Relaxed structures from a DFT study of these cases:
- Sn on In's site with added H near the interface of amorphous HfO2 on amorphous In2O3
- Sn on In's site near the interface of amorphous HfO2 on amorphous In2O3

They can include metastable forms and reference structures, such as a clean host or a free molecule. Learned potentials proposed many of the starting structures, and made any amorphous part.

A periodic cell (HHf40In51O158Sn, charge +2), relaxed in HSE06:
251
Lattice="11 0 0 0 11 0 0 0 26.2338" pbc="T T T"
O 10.863 9.508 0.014
Hf 7.714 8.129 0.242
Hf 5.605 5.482 0.326
O 9.516 7.193 0.319
O 5.768 9.473 0.319
O 10.954 4.551 0.399
In 1.792 5.648 0.513
O 3.89 6.421 0.497
O 1.004 0.858 0.591
In 9.795 0.233 0.681
O 7.69 0.89 0.776
O 2.672 3.669 0.996
O 2.717 9.709 1.119
In 4.189 8.286 1.314
In 5.677 0.36 1.421
In 0.708 2.903 1.416
O 3.74 1.298 1.619
O 6.511 7.116 1.585
O 8.634 9.39 1.669
In 10.753 8.314 1.868
O 9.855 1.987 1.955
In 7.886 2.874 2.042
O 1.529 7.192 2.022
O 5.56 4.619 2.115
In 2.069 0.176 2.456
O 6.072 2.033 2.659
In 4.181 3.095 2.684
O 0.922 4.718 2.894
O 0.22 10.118 3.047
O 8.171 4.707 3.166
O 1.285 1.955 3.313
O 4.278 7.532 3.337
In 7.48 9.326 3.333
O 5.603 10.248 3.293
In 6.325 6.07 3.431
In 10.107 5.37 3.577
In 2.362 6.449 3.731
O 10.047 7.454 3.705
In 10.232 1.541 4.003
O 8.203 2.054 4.118
O 3.462 4.555 4.127
O 7.156 7.669 4.411
O 2.653 10.595 4.521
In 6.298 1.016 4.607
In 1.573 3.616 4.614
O 4.31 2.077 4.656
In 4.221 9.1 4.796
O 10.396 3.503 4.908
In 0.766 9.593 5.005
O 7.871 10.509 4.971
O 2.24 8.063 5.198
In 8.082 3.797 5.28
O 6.288 5.144 5.383
O 1.288 5.619 5.514
In 8.908 7.582 5.553
O 10.686 0.486 5.707
O 9.173 5.567 5.683
In 4.73 3.78 5.817
In 3.186 0.922 6.121
O 6.641 2.527 6.22
O 5.07 10.771 6.166
O 1.808 2.572 6.395
O 10.33 8.903 6.438
O 4.598 8.002 6.613
In 8.976 10.572 6.679
In 10.77 4.85 6.815
In 2.594 6.77 6.891
O 7.578 7.927 7.135
O 4.115 5.281 7.193
In 5.957 6.415 7.165
In 0.321 1.623 7.534
O 4.175 2.396 7.478
O 1.875 10.935 7.632
O 9.85 3.174 7.703
In 5.684 9.445 7.832
In 6.015 1.491 7.906
O 1.498 5.031 8.089
O 7.392 10.844 8.084
O 10.113 0.125 8.411
O 1.54 7.737 8.395
In 2.947 3.683 8.549
O 9.817 6.027 8.484
In 0.424 9.438 8.541
O 7.197 5.235 8.604
O 4.706 0.008 9.022
In 8.184 7.283 9.039
O 5.954 7.794 9.086
O 1.523 2.172 9.348
In 9.023 4.063 9.395
In 0.628 6.199 9.521
In 2.726 0.407 9.578
O 6.443 2.363 9.715
O 9.627 8.861 9.662
In 8.601 10.878 10.012
O 4.07 4.374 10.08
In 6.085 4.407 10.169
O 1.46 9.985 10.441
O 10.733 4.544 10.537
O 9.327 1.869 10.577
In 5.504 0.889 10.915
O 6.662 10.091 10.874
In 0.364 2.616 11.078
O 7.953 7.342 11.149
In 5.703 8.002 11.146
O 3.627 7.368 11.232
O 7.96 4.293 11.269
O 3.522 1.19 11.408
O 0.631 7.044 11.385
H 0.943 0.121 11.629
O 5.82 5.892 11.678
In 9.777 8.194 11.696
In 2.077 8.543 11.83
O 2.018 4.113 11.924
In 3.768 5.374 11.95
O 8.981 10.194 12.147
O 0.624 0.794 12.283
In 8.351 2.558 12.385
O 6.727 1.262 12.511
In 0.293 5.245 12.644
In 7.692 5.88 12.697
O 10.414 3.371 12.929
In 3.094 2.446 13.094
O 4.695 3.7 13.088
In 7.046 10.32 13.144
O 5.843 8.651 13.174
O 0.208 8.97 13.161
O 9.613 6.662 13.253
O 3.12 9.005 13.541
Sn 10.24 10.695 13.622
O 9.268 1.424 14.008
O 7.344 3.49 14.145
O 4.071 6.028 14.16
O 1.699 3.558 14.408
O 0.922 6.207 14.445
O 3.662 1 14.554
O 6.854 6.006 14.572
Hf 4.538 8.042 14.727
Hf 0.08 2.539 14.784
Hf 5.521 4.325 14.797
O 9.125 9.342 14.827
In 2.288 10.395 14.786
Hf 10.57 7.673 14.925
O 0.532 0.456 14.965
O 6.979 0.277 15.137
Hf 2.509 5.404 15.493
Hf 7.926 2.194 15.6
O 9.694 3.616 15.682
O 1.1 8.732 15.662
O 6.177 8.355 15.836
O 3.707 3.851 15.946
O 3.866 9.716 16.036
Hf 4.94 0.607 16.172
O 5.935 2.574 16.197
O 9.345 6.488 16.201
O 3.298 7.154 16.27
Hf 7.228 6.849 16.447
O 9.219 0.939 16.577
Hf 8.231 10.145 16.609
O 0.902 2.281 16.685
O 5.774 5.381 16.692
Hf 9.395 4.711 17.324
O 1.735 4.991 17.307
Hf 2.268 8.522 17.34
O 10.209 9.764 17.293
O 6.269 10.678 17.439
O 8.015 3.23 17.468
Hf 0.068 0.66 17.615
O 3.711 1.168 17.612
Hf 2.589 3.059 17.643
O 8.026 8.38 17.69
O 1.694 10.434 17.801
Hf 6.245 4.011 18.011
O 0.684 7.452 18.098
O 7.702 5.628 18.244
O 4.418 3.424 18.555
O 10.623 4.429 18.79
Hf 10.04 8.578 18.921
O 8.374 10.47 18.881
O 1.509 1.603 19.043
O 10.065 1.565 19.131
Hf 6.543 9.692 19.14
O 3.208 9.002 19.152
Hf 1.225 5.792 19.341
O 5.88 7.823 19.337
Hf 2.959 0.119 19.385
O 2.138 3.859 19.598
O 3.15 6.24 19.557
O 4.978 10.722 19.927
O 9.008 7.222 19.962
O 6.142 4.472 20.073
Hf 0.251 2.914 20.177
Hf 7.146 6.4 20.247
O 10.528 9.938 20.282
Hf 8.9 0.608 20.5
Hf 4.106 3.649 20.525
Hf 4.023 7.652 20.485
O 0.449 7.453 20.566
O 7.199 1.809 20.663
O 3.696 1.687 20.801
O 7.155 10.231 21.11
O 0.312 4.906 21.16
O 1.971 10.708 21.225
O 8.441 5.122 21.309
O 9.589 2.475 21.409
O 5.473 6.671 21.492
Hf 5.627 0.774 21.579
Hf 0.865 9.078 21.753
Hf 7.452 3.498 21.888
Hf 9.9 6.526 21.853
O 1.109 2.455 22.004
O 3.2 4.694 21.97
O 2.775 8.051 22.013
O 7.791 7.565 22.059
O 5.374 2.863 22.17
O 9.305 0.105 22.429
O 10.011 8.506 22.648
Hf 2.483 1.059 22.825
O 4.259 10.926 22.763
Hf 8.033 9.54 22.917
Hf 1.331 4.438 23.003
O 0.711 6.475 23.123
O 6.444 4.807 23.199
Hf 10.23 1.761 23.333
Hf 6.416 6.83 23.391
O 6.772 0.335 23.563
O 8.216 2.808 23.582
Hf 4.429 4.387 23.62
O 6.139 8.854 23.669
O 0.825 0.577 23.834
O 3 2.813 23.82
O 1.15 9.026 23.832
O 9.313 6.243 23.936
O 4.512 6.437 23.94
O 10.783 3.631 24
Hf 2.592 7.305 24.001
O 2.485 5.213 24.501
Hf 5.006 10.309 24.577
Hf 10.456 7.868 24.703
O 8.571 8.989 24.815
O 3.133 0.45 24.886
O 3.487 8.917 24.947
O 9.352 1.124 25.072
Hf 7.416 1.754 25.134
In 9.399 4.665 25.291
O 6.891 6.566 25.389
O 4.976 3.878 25.51
Hf 1.743 10.136 25.544
O 5.465 1.126 25.623
O 1.238 7.314 25.588
In 3.537 2.259 25.886
O 7.817 3.613 26.225

A periodic cell (HHf40In51O158Sn, charge +1, net moment 1 μB), relaxed in HSE06:
251
Lattice="11 0 0 0 11 0 0 0 26.2338" pbc="T T T"
O 10.901 9.522 0.034
Hf 7.718 8.183 0.227
O 5.825 9.528 0.243
Hf 5.445 5.614 0.273
O 9.514 7.212 0.306
O 10.974 4.588 0.419
In 9.843 0.261 0.616
O 1.074 0.879 0.562
O 3.783 6.586 0.587
O 7.744 0.891 0.73
In 1.729 5.762 0.745
O 2.708 3.737 0.984
O 2.796 9.738 1.11
In 5.732 0.424 1.359
In 0.772 2.926 1.391
In 4.332 8.4 1.493
O 3.789 1.351 1.573
O 6.438 7.29 1.651
O 8.664 9.392 1.672
O 9.924 2 1.87
In 10.69 8.399 1.938
In 7.96 2.887 2.004
O 5.535 4.732 2.052
O 1.458 7.333 2.198
In 2.141 0.207 2.437
O 6.107 2.119 2.59
In 4.185 3.182 2.644
O 1.004 4.816 2.87
O 8.215 4.71 3.136
O 0.228 10.219 3.103
O 5.652 10.247 3.152
O 1.372 2.006 3.285
In 7.471 9.238 3.316
In 6.47 6.013 3.415
O 4.235 7.65 3.473
In 10.155 5.372 3.598
O 9.902 7.438 3.689
In 10.31 1.476 3.897
In 2.384 6.556 3.871
O 8.274 2.002 4.032
O 3.47 4.643 4.151
In 6.341 1.026 4.486
O 7.103 7.647 4.498
O 2.725 10.601 4.459
O 4.314 2.169 4.557
In 1.573 3.687 4.639
O 10.421 3.48 4.719
O 7.916 10.476 4.887
In 4.303 9.149 4.967
In 0.876 9.679 5.06
In 8.256 3.675 5.34
O 6.376 5.126 5.386
O 2.283 8.118 5.412
O 1.253 5.65 5.597
In 8.884 7.515 5.599
O 10.741 0.5 5.669
O 9.232 5.505 5.748
In 4.787 3.819 5.767
In 3.233 1.004 6.009
O 5.148 10.922 6
O 6.697 2.5 6.119
O 10.337 8.872 6.346
O 1.821 2.645 6.428
In 9.027 10.598 6.572
O 4.741 8.102 6.764
In 10.77 4.923 7.048
In 6.003 6.386 7.13
In 2.613 6.768 7.057
O 4.162 5.291 7.2
O 7.645 7.831 7.274
O 4.252 2.423 7.395
O 1.988 10.989 7.445
In 0.375 1.524 7.522
O 9.763 3.041 7.458
In 6.009 1.33 7.681
O 7.483 10.804 7.973
O 1.585 5.046 8.171
In 5.941 9.245 8.172
O 10.205 6.577 8.339
In 0.055 8.837 8.397
O 10.227 10.893 8.356
In 2.951 3.585 8.483
O 7.355 5.018 8.583
O 1.738 7.741 8.674
O 4.74 10.917 8.821
In 8.271 6.96 9.131
O 5.952 7.362 9.151
In 8.709 3.348 9.296
In 2.739 0.286 9.377
O 1.539 2.101 9.36
O 6.624 2.265 9.493
In 0.757 5.994 9.804
O 9.503 8.752 9.788
O 10.423 4.33 9.946
In 8.66 10.701 9.928
In 6.036 4.37 10.108
O 4.037 4.093 10.152
O 6.664 9.777 10.364
O 1.459 9.951 10.498
O 9.327 1.661 10.586
In 5.681 0.624 10.672
H 0.89 10.584 10.963
In 0.4 2.916 11.075
O 3.706 0.873 11.178
O 7.907 7.114 11.211
In 5.718 7.806 11.192
O 7.807 4.082 11.255
O 3.584 7.321 11.298
O 1.633 4.769 11.524
O 0.434 7.154 11.483
O 5.739 5.716 11.743
In 3.661 5.291 11.948
In 9.599 8.141 11.889
In 2.014 8.441 11.947
O 8.894 10.144 12.125
O 6.718 0.955 12.387
In 8.234 2.414 12.369
O 1.165 1.734 12.694
In 7.694 5.624 12.748
O 10.209 3.602 12.826
In 3.272 1.958 12.858
In 0.201 5.459 13.03
O 4.378 3.618 13.132
O 5.783 8.67 13.121
Sn 10.515 10.981 13.137
O 0.087 9.028 13.342
O 9.468 6.655 13.42
In 7.172 10.163 13.409
O 3.069 9.065 13.573
O 9.284 1.439 13.933
O 7.18 3.384 14.081
O 3.995 6.04 14.176
O 1.423 4.097 14.325
O 3.724 0.933 14.576
Hf 0.145 2.63 14.558
O 6.768 5.909 14.576
O 0.826 6.569 14.713
Hf 4.475 8.056 14.721
Hf 5.367 4.289 14.803
O 8.688 9.193 14.79
O 0.469 0.489 14.929
In 2.252 10.438 14.867
O 6.912 0.349 15.176
Hf 10.46 8.044 15.207
Hf 2.405 5.517 15.535
Hf 7.941 2.212 15.597
O 9.671 3.576 15.622
O 6.118 8.355 15.791
O 1.196 8.889 15.779
O 3.569 3.857 15.92
O 3.856 9.749 16.107
Hf 4.932 0.604 16.228
O 5.902 2.608 16.23
O 9.267 6.515 16.284
O 3.319 7.205 16.318
Hf 7.167 6.824 16.414
O 0.937 2.324 16.536
O 9.163 0.856 16.572
Hf 8.116 10.092 16.556
O 5.696 5.358 16.686
O 10.081 9.435 16.981
Hf 9.397 4.714 17.27
Hf 0.073 0.736 17.449
O 8.018 3.232 17.44
O 1.705 5.034 17.362
Hf 2.296 8.54 17.424
O 6.26 10.699 17.485
O 3.662 1.171 17.628
Hf 2.563 3.111 17.636
O 7.814 8.367 17.736
O 1.543 10.421 17.916
Hf 6.233 4.003 17.991
O 0.668 7.489 18.125
O 7.652 5.61 18.226
O 4.394 3.444 18.54
O 10.599 4.433 18.774
O 8.479 10.367 18.836
O 1.496 1.683 18.948
Hf 9.962 8.608 18.874
O 10.089 1.543 19.044
Hf 6.57 9.66 19.144
O 3.199 9.054 19.231
Hf 2.934 0.157 19.403
Hf 1.199 5.822 19.361
O 5.832 7.835 19.417
O 3.121 6.311 19.549
O 2.135 3.899 19.622
O 9.028 7.199 19.913
O 4.987 10.742 19.909
Hf 0.249 2.929 20.137
O 6.129 4.471 20.068
Hf 7.138 6.393 20.231
O 10.513 9.91 20.275
Hf 8.945 0.589 20.447
Hf 4.099 3.652 20.516
Hf 4.017 7.657 20.549
O 7.223 1.794 20.61
O 0.467 7.443 20.628
O 3.664 1.696 20.796
O 7.199 10.232 21.064
O 0.294 4.916 21.162
O 1.941 10.731 21.226
O 9.61 2.46 21.339
O 8.43 5.128 21.297
Hf 5.649 0.768 21.55
O 5.475 6.645 21.551
Hf 7.449 3.486 21.843
Hf 0.858 9.083 21.771
Hf 9.894 6.536 21.855
O 1.111 2.469 21.988
O 3.221 4.722 21.952
O 7.809 7.577 22.014
O 5.387 2.849 22.133
O 2.767 8.033 22.078
O 9.334 0.11 22.383
O 10.015 8.515 22.658
O 4.271 10.925 22.728
Hf 2.504 1.072 22.816
Hf 8.05 9.552 22.896
Hf 1.335 4.456 22.999
O 6.469 4.779 23.205
O 0.643 6.454 23.196
Hf 10.259 1.769 23.278
Hf 6.512 6.797 23.414
O 6.794 0.312 23.505
O 8.24 2.767 23.502
Hf 4.44 4.411 23.61
O 6.171 8.83 23.645
O 0.846 0.577 23.809
O 3.02 2.829 23.805
O 9.213 6.271 23.925
O 1.146 9.007 23.866
O 10.786 3.639 23.993
O 4.607 6.431 24.092
Hf 2.615 7.302 24.071
O 2.533 5.229 24.439
Hf 5.037 10.308 24.547
Hf 10.467 7.868 24.721
O 8.589 9.02 24.809
O 3.165 0.466 24.866
O 3.508 8.947 24.909
O 9.387 1.101 25.003
Hf 7.465 1.764 25.093
In 9.437 4.705 25.293
O 4.968 3.934 25.52
O 6.9 6.582 25.456
O 5.506 1.167 25.555
O 1.245 7.298 25.634
Hf 1.794 10.143 25.552
In 3.562 2.286 25.867
O 7.92 3.556 26.167

A periodic cell (HHf40In51O158Sn), relaxed in HSE06:
251
Lattice="11 0 0 0 11 0 0 0 26.2338" pbc="T T T"
O 10.906 9.525 0.042
Hf 7.72 8.187 0.225
O 5.833 9.529 0.239
Hf 5.455 5.62 0.285
O 9.517 7.21 0.3
O 10.988 4.591 0.421
In 9.85 0.264 0.61
O 1.081 0.882 0.566
O 3.794 6.593 0.594
O 7.755 0.887 0.727
In 1.739 5.77 0.739
O 2.716 3.741 0.987
O 2.804 9.739 1.111
In 5.745 0.426 1.357
In 0.78 2.931 1.397
In 4.346 8.407 1.507
O 3.797 1.352 1.575
O 6.448 7.292 1.664
O 8.666 9.379 1.682
O 9.93 1.997 1.87
In 10.686 8.397 1.948
In 7.973 2.895 2.014
O 5.544 4.729 2.059
O 1.456 7.335 2.196
In 2.146 0.203 2.438
O 6.122 2.116 2.591
In 4.192 3.18 2.646
O 1.02 4.819 2.877
O 8.258 4.742 3.033
O 0.222 10.225 3.112
O 5.657 10.237 3.132
O 1.383 2.002 3.283
In 7.461 9.21 3.32
In 6.539 5.969 3.417
O 4.214 7.663 3.477
In 10.159 5.354 3.604
O 9.921 7.43 3.707
In 10.315 1.452 3.887
In 2.379 6.55 3.871
O 8.284 2.019 4.052
O 3.481 4.633 4.155
In 6.35 1.014 4.481
O 4.32 2.155 4.549
O 7.117 7.618 4.506
O 2.712 10.593 4.454
In 1.583 3.681 4.642
O 10.441 3.456 4.701
O 7.92 10.469 4.876
In 4.282 9.134 4.981
In 0.869 9.674 5.078
O 6.419 5.081 5.39
O 2.274 8.111 5.418
In 8.339 3.586 5.485
O 1.266 5.638 5.604
In 8.9 7.49 5.612
O 10.719 0.489 5.672
O 9.257 5.478 5.741
In 4.812 3.796 5.76
In 3.224 0.994 5.998
O 5.136 10.898 5.974
O 6.698 2.451 6.137
O 1.801 2.631 6.429
O 10.339 8.856 6.368
In 9.012 10.566 6.582
O 4.728 8.059 6.765
In 10.79 4.924 7.074
In 6.017 6.347 7.128
In 2.634 6.756 7.061
O 4.174 5.258 7.193
O 7.646 7.798 7.274
O 4.239 2.398 7.374
O 9.702 3.041 7.396
O 1.97 10.962 7.416
In 0.362 1.505 7.518
In 5.984 1.281 7.682
O 7.463 10.756 7.974
O 1.604 5.044 8.178
In 5.924 9.194 8.189
O 10.197 6.544 8.358
In 0.074 8.858 8.436
O 10.215 10.89 8.355
In 2.958 3.568 8.474
O 7.357 4.974 8.573
O 1.734 7.717 8.663
O 4.716 10.873 8.789
In 8.265 6.933 9.14
O 5.946 7.3 9.145
O 1.548 2.079 9.337
In 8.706 3.316 9.303
In 2.729 0.259 9.359
O 6.55 2.236 9.486
In 0.753 5.992 9.816
O 9.491 8.726 9.787
O 10.478 4.247 9.876
In 8.63 10.647 9.947
In 6.02 4.34 10.101
O 4.015 4.069 10.163
O 6.608 9.715 10.332
O 1.444 9.898 10.41
O 9.207 1.613 10.531
In 5.679 0.581 10.658
H 0.848 10.502 10.906
In 0.497 2.941 11.1
O 3.708 0.812 11.158
O 7.799 4.038 11.23
O 7.888 7.071 11.207
In 5.728 7.784 11.204
O 3.592 7.326 11.288
O 1.627 4.833 11.527
O 0.409 7.179 11.479
O 5.734 5.694 11.732
In 9.55 8.109 11.934
In 2.006 8.437 11.916
In 3.659 5.302 11.957
O 8.772 10.071 12.136
O 6.646 0.947 12.409
In 8.224 2.362 12.351
O 1.364 1.97 12.742
In 3.414 1.946 12.832
O 10.219 3.573 12.779
In 7.678 5.548 12.756
Sn 10.572 10.988 12.9
O 4.422 3.655 13.134
In 0.185 5.46 13.067
O 5.747 8.666 13.141
O 9.427 6.559 13.4
O 10.938 8.986 13.413
In 7.149 10.151 13.454
O 3.018 9.068 13.559
O 9.27 1.426 13.916
O 7.196 3.441 14.057
O 3.963 6.058 14.174
O 1.358 4.172 14.383
Hf 0.167 2.597 14.501
O 3.793 0.918 14.558
O 6.734 5.952 14.567
O 0.817 6.625 14.733
Hf 4.443 8.064 14.723
O 0.473 0.508 14.846
Hf 5.369 4.321 14.816
In 2.239 10.483 14.826
O 8.558 9.059 14.905
O 6.916 0.362 15.195
Hf 10.464 8.091 15.23
Hf 2.379 5.542 15.542
Hf 7.971 2.234 15.558
O 9.688 3.575 15.604
O 1.194 8.953 15.798
O 3.56 3.88 15.922
O 6.027 8.345 15.861
O 3.817 9.781 16.11
Hf 4.937 0.619 16.232
O 5.908 2.633 16.209
O 9.279 6.515 16.297
O 3.298 7.223 16.329
Hf 7.18 6.865 16.393
O 0.959 2.314 16.518
O 9.166 0.885 16.572
Hf 8.117 10.125 16.582
O 5.706 5.384 16.69
O 10.094 9.505 17.007
Hf 9.414 4.717 17.244
Hf 0.073 0.749 17.437
O 8.021 3.252 17.418
O 1.695 5.05 17.376
Hf 2.304 8.585 17.414
O 6.251 10.705 17.498
O 3.666 1.191 17.634
Hf 2.562 3.127 17.627
O 7.83 8.387 17.76
Hf 6.243 4.021 17.979
O 1.533 10.443 17.963
O 0.67 7.519 18.131
O 7.656 5.628 18.224
O 4.397 3.468 18.537
O 10.598 4.445 18.778
Hf 9.966 8.627 18.874
O 8.469 10.396 18.852
O 10.097 1.552 19.047
O 1.501 1.71 18.952
O 3.214 9.071 19.238
Hf 6.568 9.676 19.156
Hf 2.934 0.181 19.405
Hf 1.198 5.841 19.354
O 5.837 7.85 19.431
O 2.137 3.919 19.629
O 3.125 6.314 19.564
O 9.045 7.205 19.918
O 4.99 10.768 19.918
Hf 0.252 2.947 20.131
O 6.139 4.48 20.066
Hf 7.15 6.401 20.209
O 10.503 9.92 20.291
Hf 8.951 0.607 20.453
Hf 4.098 3.677 20.509
Hf 4.021 7.668 20.549
O 7.226 1.81 20.617
O 0.477 7.46 20.637
O 3.665 1.721 20.804
O 7.195 10.251 21.078
O 0.294 4.936 21.167
O 1.941 10.75 21.233
O 9.615 2.478 21.339
O 8.428 5.149 21.307
O 5.483 6.645 21.548
Hf 5.649 0.789 21.553
Hf 7.448 3.504 21.844
Hf 0.86 9.101 21.773
Hf 9.898 6.553 21.854
O 1.111 2.488 21.995
O 3.221 4.734 21.961
O 7.814 7.6 22.014
O 5.388 2.87 22.137
O 2.775 8.051 22.082
O 9.336 0.128 22.391
O 10.02 8.53 22.666
O 4.275 10.943 22.733
Hf 2.506 1.088 22.818
Hf 8.054 9.566 22.899
Hf 1.335 4.472 23
O 6.476 4.787 23.221
O 0.648 6.471 23.202
Hf 10.264 1.79 23.276
Hf 6.514 6.807 23.401
O 6.798 0.322 23.516
O 8.241 2.77 23.497
Hf 4.443 4.423 23.612
O 6.175 8.84 23.648
O 0.85 0.594 23.812
O 3.027 2.839 23.813
O 9.217 6.284 23.927
O 1.15 9.022 23.869
O 10.784 3.659 23.996
O 4.606 6.445 24.081
Hf 2.621 7.314 24.067
O 2.533 5.241 24.447
Hf 5.044 10.318 24.548
Hf 10.473 7.878 24.722
O 8.595 9.036 24.816
O 3.169 0.474 24.871
O 3.514 8.957 24.907
O 9.398 1.12 25.005
Hf 7.474 1.774 25.094
In 9.44 4.726 25.307
O 4.97 3.948 25.525
O 6.897 6.592 25.455
O 5.512 1.178 25.56
O 1.253 7.314 25.636
Hf 1.802 10.147 25.556
In 3.57 2.293 25.87
O 7.926 3.561 26.165

A periodic cell (HHf40In51O158Sn), relaxed in HSE06:
251
Lattice="11 0 0 0 11 0 0 0 26.2338" pbc="T T T"
O 10.91 9.52 0.058
Hf 7.73 8.177 0.229
O 5.827 9.536 0.241
Hf 5.445 5.633 0.27
O 9.507 7.19 0.275
O 10.978 4.584 0.451
In 9.842 0.264 0.595
O 1.085 0.882 0.558
O 3.778 6.601 0.573
O 7.756 0.881 0.713
In 1.728 5.773 0.785
O 2.718 3.745 0.98
O 2.805 9.757 1.109
In 5.746 0.432 1.358
In 0.793 2.916 1.387
In 4.335 8.409 1.496
O 3.806 1.367 1.577
O 6.438 7.289 1.637
O 8.682 9.376 1.68
O 9.937 1.984 1.861
In 7.988 2.907 2.001
O 5.54 4.738 2.041
In 10.72 8.443 1.987
O 1.486 7.376 2.2
In 2.165 0.217 2.451
O 6.137 2.125 2.577
In 4.201 3.197 2.654
O 8.286 4.782 2.933
O 1.069 4.86 2.883
O 5.658 10.252 3.143
O 0.261 10.252 3.163
O 1.401 2.025 3.276
In 7.467 9.242 3.317
In 6.572 5.974 3.383
O 4.227 7.687 3.464
In 10.175 5.331 3.557
O 9.929 7.401 3.659
In 10.326 1.453 3.881
In 2.395 6.585 3.89
O 8.303 2.077 4.047
O 3.497 4.663 4.159
O 2.781 10.645 4.449
In 6.379 1.073 4.482
O 7.142 7.63 4.478
O 4.35 2.206 4.564
O 10.475 3.464 4.669
In 1.611 3.696 4.657
O 7.955 10.523 4.836
In 4.332 9.186 4.945
In 0.968 9.769 5.169
O 6.476 5.105 5.353
O 2.321 8.139 5.433
In 8.397 3.595 5.531
O 1.312 5.65 5.641
In 8.952 7.482 5.55
O 10.716 0.532 5.687
O 9.321 5.478 5.74
In 4.837 3.866 5.772
In 3.28 1.036 6.036
O 5.193 10.966 5.975
O 6.736 2.497 6.145
O 10.362 8.875 6.301
O 1.816 2.653 6.463
In 9.021 10.57 6.562
O 4.822 8.168 6.722
In 6.08 6.451 7.033
In 10.853 4.938 7.103
In 2.678 6.765 7.071
O 4.263 5.377 7.154
O 7.745 7.836 7.221
O 1.991 10.938 7.343
O 4.282 2.488 7.375
O 9.743 3.067 7.407
In 0.404 1.47 7.543
In 6.005 1.327 7.671
O 7.505 10.812 7.961
O 1.674 5.048 8.23
In 5.961 9.289 8.16
O 10.253 6.59 8.35
In 0.01 8.756 8.339
O 10.243 10.851 8.347
In 2.908 3.45 8.556
O 7.399 5.011 8.57
O 1.768 7.781 8.645
O 4.72 10.924 8.772
In 8.285 6.96 9.114
O 6.044 7.389 9.077
In 8.726 3.36 9.293
O 1.522 1.988 9.37
O 6.633 2.274 9.461
In 2.639 10.896 9.468
O 9.511 8.739 9.781
O 10.483 4.332 9.879
In 0.829 6.037 9.852
In 8.711 10.692 9.957
In 6.028 4.35 10.056
O 4.024 4.077 10.166
O 6.694 9.814 10.349
O 9.365 1.669 10.55
In 5.673 0.645 10.614
In 0.42 2.914 11.047
O 3.734 0.913 11.144
O 3.672 7.319 11.125
In 5.764 7.801 11.118
O 7.806 4.035 11.221
O 7.922 7.119 11.194
O 0.594 7.373 11.415
In 2.233 8.788 11.415
O 1.629 4.848 11.551
O 5.768 5.71 11.681
In 3.68 5.362 11.93
In 9.66 8.068 11.879
O 8.922 10.116 12.141
O 6.727 0.98 12.341
In 8.299 2.385 12.347
H 1.149 0.541 12.366
O 0.916 10.582 12.526
O 1.331 1.987 12.707
In 7.671 5.566 12.707
In 3.404 2.011 12.804
O 10.222 3.547 12.803
O 5.757 8.674 13.034
O 4.459 3.676 13.11
In 0.254 5.452 13.078
O 9.463 6.442 13.304
In 7.075 10.191 13.347
O 3.04 8.864 13.414
O 10.783 8.69 13.609
Sn 10.168 10.579 13.684
O 9.29 1.393 13.941
O 7.21 3.343 14.078
O 3.968 6.026 14.137
O 1.418 4.124 14.352
O 3.69 0.871 14.495
Hf 0.18 2.599 14.494
In 2.184 10.357 14.514
O 6.722 5.869 14.557
Hf 4.441 8.029 14.611
Hf 5.402 4.245 14.803
O 8.688 9.461 14.754
O 0.759 6.446 14.946
O 0.43 0.477 15.055
O 6.839 0.349 15.172
Hf 10.499 7.913 15.404
Hf 7.931 2.173 15.595
O 9.676 3.519 15.619
Hf 2.454 5.483 15.556
O 6.149 8.37 15.626
O 1.196 8.971 15.758
O 3.576 3.793 15.903
O 3.797 9.736 16.006
Hf 4.867 0.556 16.175
O 5.897 2.599 16.22
O 9.125 6.46 16.266
O 3.349 7.203 16.292
Hf 7.066 6.812 16.415
O 0.963 2.365 16.522
O 9.139 0.792 16.593
Hf 8.027 10.067 16.6
O 5.646 5.331 16.707
O 9.966 9.246 17.014
Hf 9.363 4.676 17.24
Hf 2.361 8.616 17.326
Hf 0.099 0.777 17.403
O 8.004 3.2 17.443
O 1.812 5.024 17.406
O 6.199 10.717 17.503
O 3.611 1.103 17.607
Hf 2.582 3.083 17.634
O 7.574 8.36 17.707
Hf 6.225 3.975 18.001
O 0.733 7.468 18.045
O 1.391 10.361 18.049
O 7.623 5.582 18.247
O 4.409 3.366 18.556
O 10.617 4.445 18.719
O 8.479 10.313 18.849
O 1.494 1.687 18.936
O 10.081 1.556 19.016
Hf 10.129 8.622 18.968
O 3.224 9.049 19.184
Hf 6.547 9.657 19.156
Hf 1.239 5.822 19.309
Hf 2.911 0.148 19.419
O 5.804 7.845 19.469
O 2.137 3.887 19.631
O 3.152 6.273 19.603
O 9.031 7.251 19.88
O 4.961 10.74 19.939
Hf 0.24 2.946 20.109
O 6.11 4.478 20.075
Hf 7.136 6.405 20.211
Hf 8.946 0.591 20.43
O 10.516 9.978 20.365
Hf 4.091 3.656 20.519
O 7.214 1.805 20.598
O 0.457 7.53 20.552
Hf 4.01 7.668 20.561
O 3.644 1.699 20.813
O 0.29 4.96 21.123
O 7.189 10.248 21.072
O 1.957 10.728 21.244
O 9.608 2.48 21.314
O 8.431 5.151 21.279
Hf 5.646 0.775 21.555
O 5.467 6.643 21.561
Hf 7.442 3.502 21.826
Hf 9.89 6.564 21.836
Hf 0.871 9.108 21.817
O 1.101 2.496 21.978
O 3.215 4.724 21.956
O 7.813 7.591 22.003
O 5.382 2.858 22.133
O 2.761 8.054 22.094
O 9.3 0.151 22.389
O 10.013 8.535 22.665
O 4.27 10.941 22.741
Hf 2.51 1.098 22.816
Hf 8.047 9.574 22.898
Hf 1.326 4.486 22.972
O 0.657 6.496 23.142
O 6.473 4.788 23.199
Hf 10.257 1.801 23.259
Hf 6.509 6.808 23.4
O 6.789 0.317 23.513
O 8.233 2.761 23.473
Hf 4.438 4.424 23.607
O 6.171 8.839 23.642
O 0.841 0.59 23.783
O 3.032 2.837 23.81
O 9.232 6.28 23.904
O 1.143 9.02 23.898
O 10.778 3.677 23.981
O 4.607 6.442 24.097
Hf 2.615 7.308 24.088
O 2.525 5.237 24.417
Hf 5.042 10.318 24.554
Hf 10.461 7.878 24.727
O 8.592 9.042 24.816
O 3.166 0.483 24.871
O 3.507 8.959 24.918
O 9.403 1.131 24.995
Hf 7.475 1.78 25.086
In 9.449 4.746 25.32
O 6.904 6.588 25.442
O 4.974 3.951 25.514
O 5.514 1.182 25.556
O 1.226 7.263 25.627
Hf 1.803 10.166 25.568
In 3.582 2.301 25.87
O 7.936 3.557 26.144
